Relaxed point defects in Cu3Ga3Te4Se2 (C2)

Each is one defect in a periodic cell, named by the atoms that it adds and removes. Nearby atoms may have rearranged, and its site needn't be the most stable one. Unless it was free, the lattice is the bulk crystal's, which may come from another functional.

One interstitial Se atom (Cu24Ga24Se17Te32, charge -2), relaxed in r2SCAN+rVV10:
97
Lattice="0 -11.7493 0 1.902 -5.8747 -11.565 17.691 2.9373 0.0205" pbc="T T T"
Cu 12.223 -11.67 -11.224
Cu 12.24 -5.819 -11.24
Te 4.731 -7.358 -11.108
Te 4.623 -13.203 -10.956
Ga 15.033 -14.847 -10.797
Te 7.718 -10.251 -10.717
Ga 15.013 -8.892 -10.723
Te 7.646 -16.077 -10.626
Ga 18.036 -12.115 -10.358
Te 10.476 -13.19 -10.204
Te 10.509 -7.343 -10.198
Cu 3.321 -11.244 -10.081
Ga 18.131 -6.121 -10.057
Cu 2.965 -5.913 -9.945
Se 13.372 -10.335 -9.606
Se 13.295 -4.391 -9.624
Cu 6.317 -8.539 -9.507
Cu 5.979 -14.626 -9.34
Te 16.181 -13.35 -9.031
Te 15.842 -7.153 -9.025
Ga 8.739 -11.8 -8.854
Ga 8.837 -5.857 -8.839
Se 19.108 -10.923 -8.663
Se 19.111 -4.301 -8.652
Se 1.446 -10.854 -8.644
Ga 11.745 -8.89 -8.483
Ga 11.76 -2.907 -8.492
Te 4.725 -10.056 -8.306
Te 4.354 -4.537 -8.303
Cu 14.581 -11.66 -8.002
Cu 14.241 -5.639 -7.833
Se 7.143 -13.273 -7.727
Se 7.265 -7.308 -7.71
Cu 17.561 -2.976 -7.383
Ga 2.43 -9.03 -7.256
Cu 17.24 -8.29 -7.212
Te 10.011 -10.298 -7.135
Te 10.087 -4.354 -7.119
Ga 2.501 -15.041 -6.982
Te 12.928 -13.12 -6.706
Ga 5.507 -11.819 -6.615
Te 12.804 -7.343 -6.637
Ga 5.517 -6.025 -6.537
Te 15.922 -10.249 -6.367
Te 15.803 -4.431 -6.223
Cu 8.305 -8.747 -6.092
Cu 8.314 -2.854 -6.116
Se 18.619 -1.675 -5.647
Se 18.531 -7.163 -5.514
Te 3.664 -13.232 -5.388
Cu 11.305 -11.643 -5.397
Te 3.701 -7.456 -5.354
Cu 11.266 -5.754 -5.349
Ga 14.137 -8.901 -4.99
Ga 14.1 -2.954 -4.966
Te 6.682 -4.361 -4.852
Te 6.673 -10.259 -4.823
Ga 17.095 -0.065 -4.6
Te 9.536 -7.335 -4.379
Te 9.57 -1.462 -4.406
Ga 17.001 -5.81 -4.324
Cu 1.987 -11.717 -4.19
Cu 2.043 -6.036 -4.057
Se 12.487 -10.31 -3.795
Se 12.506 -4.426 -3.793
Cu 5.02 -2.809 -3.673
Cu 5.017 -8.735 -3.612
Te 15.268 -7.386 -3.173
Te 15.336 -1.459 -3.23
Ga 7.822 -11.805 -3.063
Ga 7.769 -5.934 -3.052
Se 18.171 -10.265 -3.013
Ga 10.839 -8.861 -2.696
Se 0.462 -7.311 -2.744
Ga 10.838 -3.004 -2.722
Te 3.371 -4.431 -2.596
Te 3.302 -10.273 -2.536
Cu 13.624 0.083 -2.159
Cu 13.627 -5.759 -2.1
Se 6.118 -7.372 -1.959
Se 6.145 -1.474 -1.988
Cu 16.597 -8.983 -1.703
Cu 16.646 -2.901 -1.576
Te 9.08 -10.27 -1.361
Te 9.088 -4.399 -1.388
Ga 1.63 -2.88 -1.424
Ga 1.546 -8.871 -1.169
Te 11.966 -1.45 -0.953
Te 11.958 -7.301 -0.909
Ga 4.473 -5.95 -0.775
Ga 4.544 -0.015 -0.803
Cu 7.336 -8.702 -0.38
Te 14.967 -4.426 -0.383
Cu 7.378 -2.796 -0.426
Te 14.95 1.337 -0.401
Se 0.117 -4.26 -0.231
Se 17.71 -7.547 -0.113

One interstitial Se atom (Cu24Ga24Se17Te32, charge -1, atomic moments summing to 0.7 μB), relaxed in r2SCAN+rVV10:
97
Lattice="0 -11.7493 0 1.902 -5.8747 -11.565 17.691 2.9373 0.0205" pbc="T T T"
Cu 12.218 -11.68 -11.222
Cu 12.245 -5.816 -11.231
Te 4.717 -7.356 -11.097
Te 4.655 -13.199 -10.983
Ga 15.036 -14.827 -10.789
Te 7.716 -10.259 -10.692
Ga 15.002 -8.92 -10.75
Te 7.639 -16.089 -10.619
Ga 18.039 -12.059 -10.353
Te 10.486 -13.216 -10.203
Te 10.511 -7.349 -10.203
Cu 3.24 -11.312 -10.067
Ga 18.132 -6.011 -10.123
Cu 2.973 -5.874 -9.951
Se 13.366 -10.341 -9.608
Se 13.34 -4.422 -9.616
Cu 6.244 -8.597 -9.491
Cu 5.984 -14.621 -9.341
Te 16.192 -13.315 -9.035
Te 15.924 -7.21 -9.044
Ga 8.757 -11.821 -8.848
Ga 8.817 -5.894 -8.847
Se 1.429 -13.754 -8.696
Se 1.447 -10.704 -8.632
Se 19.114 -4.243 -8.649
Ga 11.738 -8.895 -8.486
Ga 11.764 -2.955 -8.492
Te 4.647 -10.122 -8.289
Te 4.34 -4.504 -8.303
Cu 14.561 -11.665 -7.999
Cu 14.32 -5.689 -7.849
Se 7.151 -13.285 -7.725
Se 7.217 -7.338 -7.717
Cu 17.555 -2.936 -7.379
Ga 2.432 -8.923 -7.188
Cu 17.309 -8.352 -7.216
Te 10.009 -10.3 -7.132
Te 10.069 -4.387 -7.127
Ga 2.499 -14.977 -6.99
Te 12.915 -13.142 -6.716
Te 12.815 -7.339 -6.654
Ga 5.536 -11.847 -6.581
Ga 5.512 -5.998 -6.548
Te 15.892 -10.258 -6.346
Te 15.818 -4.42 -6.231
Cu 8.299 -8.747 -6.102
Cu 8.318 -2.867 -6.115
Se 18.623 -1.628 -5.663
Se 18.559 -7.184 -5.497
Te 3.677 -13.229 -5.36
Cu 11.304 -11.652 -5.405
Cu 11.268 -5.767 -5.36
Te 3.708 -7.422 -5.325
Ga 14.113 -8.889 -4.981
Ga 14.085 -2.966 -4.975
Te 6.68 -10.256 -4.817
Te 6.684 -4.366 -4.845
Ga 17.093 -0.054 -4.583
Te 9.544 -7.35 -4.388
Te 9.572 -1.47 -4.408
Ga 16.988 -5.825 -4.346
Cu 1.999 -11.731 -4.148
Cu 2.019 -6.003 -4.066
Se 12.484 -10.318 -3.803
Se 12.496 -4.436 -3.799
Cu 5.026 -2.822 -3.659
Cu 5.021 -8.742 -3.603
Te 15.264 -7.385 -3.175
Te 15.323 -1.459 -3.246
Ga 7.823 -11.82 -3.062
Ga 7.791 -5.942 -3.057
Se 18.174 -10.277 -2.982
Se 0.457 -7.32 -2.776
Ga 10.833 -8.877 -2.697
Ga 10.834 -3.013 -2.72
Te 3.371 -4.436 -2.589
Te 3.308 -10.272 -2.517
Cu 13.618 0.077 -2.161
Cu 13.61 -5.772 -2.114
Se 6.137 -7.38 -1.962
Se 6.147 -1.486 -1.98
Cu 16.624 -8.947 -1.698
Cu 16.632 -2.916 -1.617
Te 9.078 -10.282 -1.361
Te 9.085 -4.404 -1.382
Ga 1.64 -2.899 -1.401
Ga 1.545 -8.854 -1.186
Te 11.951 -7.309 -0.913
Te 11.963 -1.45 -0.95
Ga 4.517 -5.945 -0.787
Ga 4.55 -0.03 -0.794
Cu 7.335 -8.719 -0.375
Te 14.956 -4.431 -0.412
Cu 7.372 -2.81 -0.413
Te 14.948 1.37 -0.43
Se 0.084 -4.285 -0.242
Se 0.019 -10.441 -0.12

One interstitial Te atom (Cu24Ga24Se16Te33, charge -2), loosely relaxed in r2SCAN+rVV10:
97
Lattice="0 -11.7493 0 1.902 -5.8747 -11.565 17.691 2.9373 0.0205" pbc="T T T"
Se 1.93 -16.245 -11.543
Se 19.245 -7.946 -11.417
Cu 12.296 -11.65 -11.209
Te 3.282 -8.62 -11.184
Cu 12.24 -5.822 -11.194
Te 4.676 -13.264 -10.987
Ga 15.101 -14.812 -10.758
Ga 15.077 -8.851 -10.738
Te 7.681 -16.036 -10.617
Te 7.615 -10.226 -10.577
Te 5.36 -6.723 -10.476
Ga 18.167 -6.02 -10.379
Ga 18.044 -11.855 -10.294
Te 10.486 -7.331 -10.153
Te 10.579 -13.175 -10.147
Cu 2.954 -5.926 -9.851
Cu 2.858 -11.962 -9.758
Se 13.421 -10.281 -9.611
Se 13.429 -4.456 -9.607
Cu 6.031 -14.641 -9.297
Cu 6.158 -8.759 -9.1
Te 16.286 -13.288 -8.996
Te 16.261 -7.308 -9.016
Ga 8.748 -5.814 -8.855
Ga 8.757 -11.836 -8.834
Se 19.045 -4.368 -8.574
Se 19.057 -10.433 -8.533
Ga 11.745 -8.882 -8.485
Ga 11.793 -3.021 -8.475
Te 4.264 -10.321 -8.326
Te 4.217 -4.361 -8.197
Cu 14.533 -11.715 -8.038
Cu 14.517 -5.826 -7.96
Se 7.111 -13.228 -7.68
Cu 17.55 -8.846 -7.471
Se 7.276 -7.336 -7.533
Cu 17.58 -2.964 -7.32
Te 10.027 -10.299 -7.123
Ga 2.524 -8.795 -7.071
Te 10.083 -4.397 -7.105
Ga 2.5 -14.74 -6.857
Te 12.926 -13.183 -6.714
Te 12.878 -7.312 -6.698
Ga 5.531 -5.929 -6.551
Ga 5.493 -11.762 -6.535
Te 15.789 -10.304 -6.357
Te 15.802 -4.427 -6.268
Cu 8.364 -2.808 -6.138
Cu 8.392 -8.752 -5.977
Se 18.605 -7.313 -5.919
Se 18.607 -1.529 -5.689
Cu 11.316 -11.677 -5.424
Cu 11.313 -5.786 -5.383
Te 3.775 -7.385 -5.279
Te 3.761 -13.177 -5.201
Ga 14.081 -8.889 -4.99
Ga 14.096 -2.981 -4.953
Te 6.788 -4.375 -4.875
Te 6.702 -10.222 -4.772
Ga 17.077 -5.955 -4.58
Ga 17.024 -0.028 -4.6
Te 9.591 -1.462 -4.374
Cu 1.974 -11.576 -4.3
Te 9.628 -7.345 -4.302
Cu 1.908 -6.045 -4.175
Se 12.484 -10.34 -3.814
Se 12.478 -4.426 -3.794
Cu 5.109 -2.97 -3.651
Cu 5.101 -8.684 -3.524
Te 15.332 -7.385 -3.256
Se 18.079 -10.123 -3.177
Te 15.356 -1.497 -3.221
Ga 7.794 -11.853 -3.03
Ga 7.808 -5.948 -3.033
Se 18.142 -4.537 -2.887
Te 3.364 -4.597 -2.694
Ga 10.822 -3.012 -2.67
Te 3.305 -10.228 -2.581
Ga 10.82 -8.963 -2.646
Cu 13.541 -5.909 -2.235
Cu 13.626 0.049 -2.185
Ga 2.24 -2.338 -1.992
Se 6.196 -1.592 -1.985
Se 6.175 -7.339 -1.866
Cu 16.507 -3.209 -1.763
Cu 16.672 -8.831 -1.641
Ga 3.94 -0.744 -1.437
Te 9.038 -10.305 -1.317
Te 9.078 -4.408 -1.332
Ga 1.574 -8.894 -1.192
Te 11.955 -7.376 -0.901
Te 11.972 -1.426 -0.924
Ga 4.472 -5.903 -0.747
Te 14.79 -4.573 -0.481
Te 14.969 1.407 -0.51
Cu 7.4 -8.663 -0.267
Cu 7.341 -2.866 -0.301

One interstitial Te atom (Cu24Ga24Se16Te33, charge -1, atomic moments summing to 0.7 μB), loosely relaxed in r2SCAN+rVV10:
97
Lattice="0 -11.7493 0 1.902 -5.8747 -11.565 17.691 2.9373 0.0205" pbc="T T T"
Se 1.945 -16.245 -11.543
Se 19.333 -7.821 -11.404
Cu 12.244 -11.702 -11.199
Te 3.208 -8.403 -11.221
Cu 12.237 -5.825 -11.186
Te 4.681 -13.27 -10.986
Ga 15.099 -14.805 -10.748
Ga 15.047 -8.877 -10.744
Te 7.627 -10.235 -10.586
Te 5.529 -6.699 -10.552
Te 7.64 -16.068 -10.521
Ga 18.057 -11.86 -10.291
Ga 18.064 -6.017 -10.318
Te 10.52 -13.242 -10.151
Te 10.486 -7.342 -10.148
Cu 3.054 -5.993 -9.906
Cu 2.878 -11.927 -9.772
Se 13.391 -10.312 -9.62
Se 13.426 -4.457 -9.606
Cu 6.008 -14.62 -9.254
Cu 6.178 -8.76 -9.115
Te 16.288 -13.278 -8.993
Te 16.216 -7.353 -8.994
Ga 8.757 -11.838 -8.826
Ga 8.78 -5.865 -8.784
Se 19.071 -10.412 -8.556
Se 19.033 -4.364 -8.57
Ga 11.748 -8.892 -8.474
Ga 11.794 -3.033 -8.462
Te 4.266 -10.288 -8.337
Te 4.217 -4.388 -8.21
Cu 14.53 -11.712 -8.043
Cu 14.503 -5.823 -7.953
Se 7.112 -13.22 -7.665
Cu 17.554 -8.865 -7.465
Se 7.27 -7.357 -7.51
Cu 17.566 -2.966 -7.318
Te 10.037 -10.317 -7.12
Ga 2.514 -8.794 -7.065
Te 10.088 -4.399 -7.072
Ga 2.484 -14.746 -6.889
Te 12.93 -13.183 -6.716
Te 12.874 -7.317 -6.688
Ga 5.488 -11.748 -6.554
Ga 5.527 -5.938 -6.538
Te 15.779 -10.308 -6.353
Te 15.794 -4.429 -6.265
Cu 8.352 -2.816 -6.127
Cu 8.4 -8.779 -5.971
Se 18.591 -7.305 -5.927
Se 18.606 -1.527 -5.703
Cu 11.332 -11.679 -5.411
Cu 11.321 -5.793 -5.357
Te 3.756 -7.375 -5.278
Te 3.757 -13.186 -5.241
Ga 14.077 -8.891 -4.977
Te 6.78 -4.387 -4.869
Ga 14.092 -2.984 -4.947
Te 6.692 -10.227 -4.781
Ga 17.068 -5.948 -4.571
Ga 17.02 -0.033 -4.611
Te 9.608 -1.474 -4.382
Cu 1.971 -11.585 -4.332
Te 9.624 -7.356 -4.302
Cu 1.898 -6.029 -4.171
Se 12.476 -10.334 -3.794
Se 12.491 -4.436 -3.774
Cu 5.083 -2.976 -3.667
Cu 5.091 -8.685 -3.55
Se 18.077 -10.12 -3.204
Te 15.336 -7.389 -3.245
Te 15.357 -1.491 -3.22
Ga 7.809 -11.861 -3.064
Ga 7.809 -5.961 -3.032
Se 18.136 -4.522 -2.877
Te 3.344 -4.592 -2.672
Ga 10.823 -3.026 -2.666
Te 3.29 -10.215 -2.615
Ga 10.825 -8.943 -2.624
Cu 13.586 -5.883 -2.195
Cu 13.623 0.048 -2.178
Ga 2.241 -2.319 -2.03
Se 6.225 -1.605 -2.018
Se 6.152 -7.35 -1.883
Cu 16.567 -3.128 -1.708
Cu 16.687 -8.842 -1.639
Ga 3.974 -0.748 -1.556
Te 9.033 -10.327 -1.324
Te 9.071 -4.422 -1.328
Ga 1.569 -8.889 -1.198
Te 11.973 -7.352 -0.885
Te 11.965 -1.431 -0.92
Ga 4.478 -5.91 -0.743
Te 14.848 -4.523 -0.468
Te 14.961 1.413 -0.505
Cu 7.343 -8.717 -0.308
Cu 7.345 -2.865 -0.309

One interstitial Ga atom (Cu24Ga25Se16Te32, charge +3), relaxed in r2SCAN+rVV10:
97
Lattice="0 -11.7493 0 1.902 -5.8747 -11.565 17.691 2.9373 0.0205" pbc="T T T"
Cu 12.245 -11.48 -11.267
Ga 12.056 -8.929 -11.309
Cu 12.282 -5.816 -11.208
Te 4.67 -13.211 -11.029
Te 4.689 -7.362 -11.023
Ga 15.059 -14.72 -10.769
Ga 15.292 -8.876 -10.719
Te 7.603 -16.06 -10.64
Te 7.687 -10.21 -10.628
Ga 18.084 -11.803 -10.305
Ga 18.076 -5.893 -10.318
Te 10.567 -13.154 -10.22
Te 10.473 -7.22 -9.99
Cu 2.902 -11.772 -9.906
Cu 2.922 -5.907 -9.926
Se 13.456 -4.436 -9.613
Se 13.502 -10.256 -9.536
Cu 5.947 -14.622 -9.354
Cu 5.993 -8.776 -9.369
Te 16.317 -13.241 -9.031
Te 16.35 -7.321 -8.965
Ga 8.753 -11.842 -8.867
Se 1.433 -13.252 -8.661
Se 1.444 -7.365 -8.673
Ga 8.512 -5.807 -8.722
Ga 11.793 -3.001 -8.533
Te 4.252 -10.308 -8.322
Ga 11.759 -8.852 -8.266
Te 4.201 -4.408 -8.328
Cu 14.594 -5.777 -7.978
Cu 14.604 -11.775 -7.904
Se 7.096 -13.25 -7.741
Se 7.011 -7.378 -7.682
Cu 17.655 -8.845 -7.398
Cu 17.659 -2.944 -7.42
Te 10.019 -4.377 -7.157
Te 9.964 -10.304 -7.113
Ga 2.508 -14.709 -6.974
Ga 2.517 -8.858 -7.012
Te 12.887 -13.193 -6.712
Te 12.969 -7.238 -6.656
Ga 5.471 -11.805 -6.571
Ga 5.357 -5.922 -6.57
Te 15.849 -10.273 -6.294
Te 15.904 -4.404 -6.298
Cu 8.249 -8.72 -6.125
Cu 8.259 -2.851 -6.14
Se 0.966 -10.317 -5.779
Se 18.629 -1.483 -5.749
Cu 11.296 -11.654 -5.431
Cu 11.282 -5.763 -5.445
Te 3.753 -13.228 -5.226
Te 3.681 -7.363 -5.227
Ga 14.142 -2.998 -5.014
Ga 14.127 -8.862 -4.943
Te 6.615 -4.355 -4.869
Te 6.656 -10.24 -4.821
Ga 17.1 -5.921 -4.541
Te 9.537 -1.443 -4.458
Ga 17.074 -0.03 -4.533
Te 9.583 -7.366 -4.439
Cu 1.954 -11.8 -4.129
Cu 1.933 -5.886 -4.12
Se 12.545 -4.482 -3.864
Se 12.449 -10.297 -3.831
Cu 4.976 -8.788 -3.575
Cu 5.043 -2.864 -3.511
Ga 7.578 -6.187 -3.293
Te 15.379 -7.375 -3.218
Te 15.334 -1.514 -3.227
Ga 7.788 -11.827 -3.057
Se 0.482 -7.394 -2.889
Ga 10.87 -3.036 -2.917
Se 18.162 1.423 -2.869
Ga 10.809 -8.882 -2.674
Te 3.28 -10.344 -2.525
Te 3.292 -4.427 -2.535
Cu 13.686 0.148 -2.278
Cu 13.636 -5.842 -2.201
Se 6.085 -7.457 -1.907
Se 6.209 -1.523 -1.877
Te 9.016 -4.515 -1.662
Cu 16.696 -8.859 -1.625
Cu 16.711 -2.958 -1.636
Te 9.077 -10.314 -1.351
Ga 1.575 -8.856 -1.224
Ga 1.57 -2.975 -1.222
Te 12.015 -1.499 -0.963
Te 11.954 -7.268 -0.932
Ga 4.514 -5.904 -0.776
Ga 4.528 -0.077 -0.776
Te 14.982 -4.466 -0.54
Te 14.899 1.457 -0.5
Cu 7.396 -8.707 -0.325
Cu 7.552 -2.863 -0.289
Se 0.014 -10.324 -0.003
Se 0.006 -4.426 0.001

One interstitial Ga atom (Cu24Ga25Se16Te32, charge +1), relaxed in r2SCAN+rVV10:
97
Lattice="0 -11.7493 0 1.902 -5.8747 -11.565 17.691 2.9373 0.0205" pbc="T T T"
Cu 12.249 -11.656 -11.211
Cu 12.269 -5.788 -11.192
Te 4.67 -7.244 -11.057
Te 4.711 -13.333 -11.038
Ga 4.661 -10.299 -10.953
Ga 15.035 -14.725 -10.765
Ga 15.039 -8.857 -10.766
Te 7.657 -16.097 -10.593
Te 7.709 -10.247 -10.604
Ga 17.99 -11.785 -10.321
Ga 17.963 -5.888 -10.313
Te 10.539 -13.226 -10.187
Te 10.531 -7.344 -10.184
Cu 2.872 -5.857 -9.894
Cu 2.923 -11.829 -9.85
Se 13.424 -10.31 -9.617
Se 13.435 -4.432 -9.601
Cu 5.998 -14.675 -9.295
Cu 5.946 -8.764 -9.335
Te 16.279 -13.239 -9.012
Te 16.279 -7.368 -9.008
Ga 8.811 -11.852 -8.804
Ga 8.773 -5.963 -8.834
Se 19.093 -4.424 -8.663
Se 19.087 -10.342 -8.63
Ga 11.783 -8.892 -8.483
Ga 11.78 -3.021 -8.474
Te 4.225 -4.428 -8.288
Te 4.202 -10.322 -8.123
Cu 14.548 -11.684 -7.996
Cu 14.563 -5.804 -7.978
Se 7.116 -13.26 -7.712
Se 7.092 -7.366 -7.715
Cu 17.61 -8.83 -7.414
Cu 17.611 -2.949 -7.414
Te 10.025 -10.27 -7.124
Te 10.016 -4.409 -7.137
Ga 2.5 -14.73 -6.979
Ga 2.431 -8.77 -6.955
Te 12.902 -13.157 -6.724
Te 12.908 -7.287 -6.729
Ga 5.539 -11.871 -6.466
Ga 5.482 -5.917 -6.55
Te 15.826 -10.271 -6.317
Te 15.838 -4.393 -6.295
Cu 8.288 -8.709 -6.125
Cu 8.298 -2.855 -6.109
Se 18.595 -7.338 -5.768
Se 18.618 -1.491 -5.755
Cu 11.302 -11.654 -5.414
Cu 11.315 -5.774 -5.43
Te 3.713 -13.234 -5.218
Te 3.734 -7.329 -5.227
Ga 14.083 -8.853 -4.987
Ga 14.084 -2.972 -4.985
Te 6.704 -10.233 -4.802
Te 6.686 -4.365 -4.815
Ga 17.027 -0.031 -4.582
Ga 17.027 -5.893 -4.537
Te 9.598 -7.352 -4.424
Te 9.578 -1.475 -4.407
Cu 1.94 -11.737 -4.169
Cu 1.942 -5.889 -4.122
Se 12.483 -10.308 -3.822
Se 12.476 -4.425 -3.827
Cu 5.027 -8.768 -3.576
Cu 5.049 -2.871 -3.564
Te 15.308 -7.345 -3.236
Te 15.338 -1.483 -3.238
Ga 7.855 -5.963 -3.079
Ga 7.853 -11.825 -3.043
Se 18.093 -10.243 -2.951
Se 18.149 -4.442 -2.872
Ga 10.834 -8.887 -2.698
Ga 10.829 -3.011 -2.697
Te 3.283 -10.302 -2.551
Te 3.293 -4.399 -2.568
Cu 13.598 -5.788 -2.195
Cu 13.612 0.065 -2.202
Se 6.211 -7.421 -1.976
Se 6.164 -1.48 -1.945
Cu 16.63 -8.804 -1.638
Cu 16.658 -2.965 -1.643
Te 9.068 -4.407 -1.361
Te 9.093 -10.283 -1.34
Ga 1.519 -8.884 -1.251
Ga 1.514 -2.858 -1.332
Te 11.955 -7.282 -0.94
Te 11.962 -1.414 -0.939
Ga 4.596 -5.979 -0.843
Ga 4.579 0.004 -0.799
Te 14.897 -4.401 -0.508
Te 14.884 1.48 -0.517
Cu 7.365 -2.813 -0.357
Cu 7.369 -8.729 -0.333
Se 17.651 -7.364 0.02
Se 17.626 -1.447 -0.005

One interstitial Ga atom (Cu24Ga25Se16Te32, charge +2, atomic moments summing to 0.8 μB), relaxed in r2SCAN+rVV10:
97
Lattice="0 -11.7493 0 1.902 -5.8747 -11.565 17.691 2.9373 0.0205" pbc="T T T"
Se 1.9 -10.299 -11.563
Ga 12.074 -8.925 -11.3
Cu 12.263 -11.518 -11.244
Cu 12.272 -5.84 -11.209
Te 4.667 -13.201 -11.04
Te 4.692 -7.36 -11.025
Ga 15.052 -14.73 -10.766
Ga 15.229 -8.873 -10.719
Te 7.592 -16.047 -10.632
Te 7.671 -10.218 -10.629
Ga 18.064 -11.8 -10.312
Ga 18.054 -5.899 -10.323
Te 10.56 -13.171 -10.216
Te 10.43 -7.219 -9.994
Cu 2.899 -11.767 -9.906
Cu 2.917 -5.909 -9.929
Se 13.438 -4.441 -9.617
Se 13.528 -10.312 -9.489
Cu 5.934 -14.601 -9.351
Cu 5.99 -8.774 -9.361
Te 16.33 -13.264 -9.026
Te 16.342 -7.334 -8.972
Ga 8.755 -11.843 -8.87
Se 1.43 -13.256 -8.667
Se 1.443 -7.38 -8.678
Ga 8.546 -5.796 -8.731
Ga 11.782 -3.005 -8.517
Te 4.25 -10.308 -8.319
Ga 11.765 -8.866 -8.315
Te 4.201 -4.408 -8.336
Cu 14.59 -5.783 -7.988
Cu 14.641 -11.786 -7.886
Se 7.094 -13.243 -7.738
Se 7.027 -7.368 -7.693
Cu 17.657 -8.842 -7.4
Cu 17.663 -2.965 -7.412
Te 9.975 -10.308 -7.126
Te 10.011 -4.357 -7.126
Ga 2.508 -14.715 -6.983
Ga 2.516 -8.861 -7.011
Te 12.896 -13.189 -6.714
Te 12.961 -7.248 -6.675
Ga 5.474 -11.801 -6.567
Ga 5.376 -5.921 -6.582
Te 15.87 -10.275 -6.282
Te 15.888 -4.407 -6.297
Cu 8.25 -8.731 -6.141
Cu 8.252 -2.831 -6.125
Se 0.964 -10.314 -5.775
Se 18.638 -1.49 -5.754
Cu 11.298 -11.657 -5.431
Cu 11.289 -5.769 -5.441
Te 3.75 -13.227 -5.236
Te 3.69 -7.361 -5.237
Ga 14.127 -8.86 -4.958
Ga 14.131 -2.996 -5.002
Te 6.614 -4.356 -4.874
Te 6.66 -10.239 -4.819
Te 9.591 -7.385 -4.455
Ga 17.093 -5.918 -4.543
Ga 17.088 -0.035 -4.533
Te 9.544 -1.444 -4.436
Cu 1.956 -11.8 -4.129
Cu 1.944 -5.891 -4.119
Se 12.528 -4.471 -3.851
Se 12.46 -10.292 -3.841
Cu 4.978 -8.788 -3.575
Cu 5.039 -2.862 -3.519
Ga 7.625 -6.157 -3.288
Te 15.372 -7.372 -3.226
Te 15.358 -1.512 -3.238
Ga 7.798 -11.821 -3.052
Se 0.481 -7.394 -2.892
Ga 10.857 -3.028 -2.856
Se 0.474 -1.517 -2.885
Ga 10.812 -8.887 -2.677
Te 3.275 -10.338 -2.524
Te 3.291 -4.424 -2.533
Cu 13.705 0.148 -2.29
Cu 13.637 -5.833 -2.199
Se 6.099 -7.442 -1.927
Se 6.198 -1.512 -1.891
Cu 16.694 -8.848 -1.629
Te 8.995 -4.532 -1.637
Cu 16.708 -2.962 -1.634
Te 9.077 -10.307 -1.342
Ga 1.57 -8.855 -1.222
Ga 1.568 -2.976 -1.216
Te 12.058 -1.44 -0.989
Te 11.96 -7.273 -0.933
Ga 4.522 -5.911 -0.785
Ga 4.53 -0.066 -0.775
Te 14.962 -4.445 -0.529
Te 14.905 1.468 -0.503
Cu 7.379 -8.709 -0.33
Cu 7.516 -2.857 -0.296
Se 0.008 -10.315 -0.004

Se in place of one Cu atom (Cu23Ga24Se17Te32, charge +1), relaxed in r2SCAN+rVV10:
96
Lattice="0 -11.7493 0 1.902 -5.8747 -11.565 17.691 2.9373 0.0205" pbc="T T T"
Se 1.899 -16.187 -11.555
Cu 12.26 -11.673 -11.189
Cu 12.27 -5.796 -11.211
Te 4.616 -13.217 -11.064
Te 4.66 -7.355 -11.036
Ga 15.079 -14.731 -10.774
Te 7.622 -10.144 -10.683
Ga 15.07 -8.877 -10.738
Te 7.608 -16.136 -10.604
Ga 18.034 -11.794 -10.314
Ga 18.027 -5.918 -10.318
Te 10.522 -13.243 -10.196
Te 10.517 -7.317 -10.162
Cu 2.873 -11.769 -9.909
Cu 2.9 -5.909 -9.903
Se 13.424 -10.308 -9.595
Se 13.459 -4.441 -9.629
Cu 5.861 -14.708 -9.45
Cu 5.949 -8.753 -9.352
Te 16.295 -13.237 -9.014
Te 16.307 -7.375 -9.002
Ga 8.788 -11.73 -8.947
Ga 8.668 -6.009 -8.841
Se 19.089 -4.433 -8.655
Se 19.111 -10.327 -8.643
Ga 11.776 -8.883 -8.472
Ga 11.835 -3.001 -8.507
Te 4.179 -10.265 -8.329
Te 4.224 -4.471 -8.271
Se 6.864 -13.008 -8.083
Cu 14.57 -11.685 -7.982
Cu 14.579 -5.816 -7.996
Se 7.05 -7.402 -7.69
Cu 17.63 -8.851 -7.4
Cu 17.616 -2.95 -7.411
Te 10.014 -10.275 -7.142
Te 10.153 -4.538 -7.138
Ga 2.503 -14.734 -7.004
Ga 2.475 -8.823 -7.001
Te 12.927 -13.174 -6.713
Te 12.921 -7.28 -6.72
Ga 5.361 -11.747 -6.562
Se 8.78 -2.282 -6.567
Ga 5.465 -5.928 -6.475
Te 15.851 -10.29 -6.289
Te 15.861 -4.422 -6.302
Cu 8.291 -8.719 -6.122
Se 0.955 -10.32 -5.782
Se 18.632 -1.497 -5.759
Cu 11.407 -11.558 -5.438
Cu 11.324 -5.871 -5.309
Te 3.741 -13.27 -5.235
Te 3.703 -7.373 -5.224
Ga 14.137 -8.833 -4.969
Ga 14.131 -2.991 -4.983
Te 6.654 -10.229 -4.857
Te 6.748 -4.445 -4.773
Ga 17.09 -5.917 -4.552
Ga 17.079 -0.04 -4.538
Te 9.54 -7.386 -4.353
Te 9.78 -1.355 -4.238
Cu 1.97 -11.807 -4.139
Cu 1.945 -5.901 -4.125
Se 12.534 -10.27 -3.795
Se 12.533 -4.468 -3.804
Cu 5.065 -2.957 -3.586
Cu 5.002 -8.781 -3.548
Te 15.39 -7.369 -3.221
Te 15.353 -1.496 -3.232
Ga 7.745 -11.817 -3.087
Ga 7.733 -6.036 -2.998
Se 18.149 -4.447 -2.881
Se 0.478 -1.522 -2.891
Ga 10.838 -8.9 -2.677
Ga 10.877 -3.156 -2.604
Te 3.27 -10.33 -2.526
Te 3.293 -4.447 -2.535
Cu 13.659 -5.845 -2.18
Cu 13.631 0.046 -2.187
Se 6.137 -1.506 -1.976
Se 6.108 -7.452 -1.87
Cu 16.701 -8.857 -1.623
Cu 16.672 -2.973 -1.634
Te 9.067 -10.325 -1.375
Te 9.031 -4.445 -1.323
Ga 1.535 -8.861 -1.245
Ga 1.562 -2.997 -1.228
Te 11.969 -7.291 -0.932
Te 11.975 -1.442 -0.926
Ga 4.515 -5.932 -0.767
Ga 4.511 -0.078 -0.79
Te 14.913 -4.419 -0.497
Te 14.916 1.453 -0.509
Cu 7.362 -2.782 -0.371
Cu 7.35 -8.784 -0.312
Se 17.675 -1.496 0.014
